Hexagonal KSnAsCl2 from first principles

This crystal was built from KTiAsCl2 (P-6m2; itself a randomly generated crystal) by replacing Ti by Sn.

PBE: plane-wave DFT (VASP), gave the structure
PET-OMat-S: machine-learned potential, relaxed for itself
r2SCAN: meta-GGA DFT (VASP), at the PBE geometry

Computing times, on virtual CPUs of a shared server
Method | k-points | One run
PBE (VASP) | 10×10×5 | 2.2 min on 1 CPU
r2SCAN (VASP) | 10×10×5 | 3.3 min on 1 CPU
PET-OMat-S | n/a | under 1 s on 1 CPU
One run is the wall time to compute the 5-atom cell from scratch, at fixed geometry with those k-points, plus any analysis of its bands, orbitals and charges, which differs between methods.

A machine-learned potential finds that this structure, once disturbed, distorts and gains at least 131 meV per atom. The density of states is a broadened average over interpolated bands, and can be 20% or more from the value at the Fermi level itself.

Property | PBE | PET-OMat-S | r2SCAN
Formation energy (eV/atom) | −0.838 | −0.952 | n/a
Volume per atom (Å³) | 33.40 | 33.65 | n/a
Bulk modulus (GPa) | n/a | 17 | n/a
Density of states at E_F (states/eV per atom) | 0.89 | n/a | 0.74

It has no band gap in PBE.

At 0 K, PET-OMat-S finds it unstable, with imaginary vibration at the zone centre (down to 167i cm⁻¹).

The crystal is hexagonal (P-6m2). Its primitive cell in POSCAR format:
KSnAsCl2
1.0
4.6428 0 0
-2.3214 4.0208 0
0 0 8.947
Cl K Sn As
2 1 1 1
Direct
0.3333 0.6667 0.6972
0.3333 0.6667 0.3028
0.6667 0.3333 0.5
0.3333 0.6667 0
0 0 0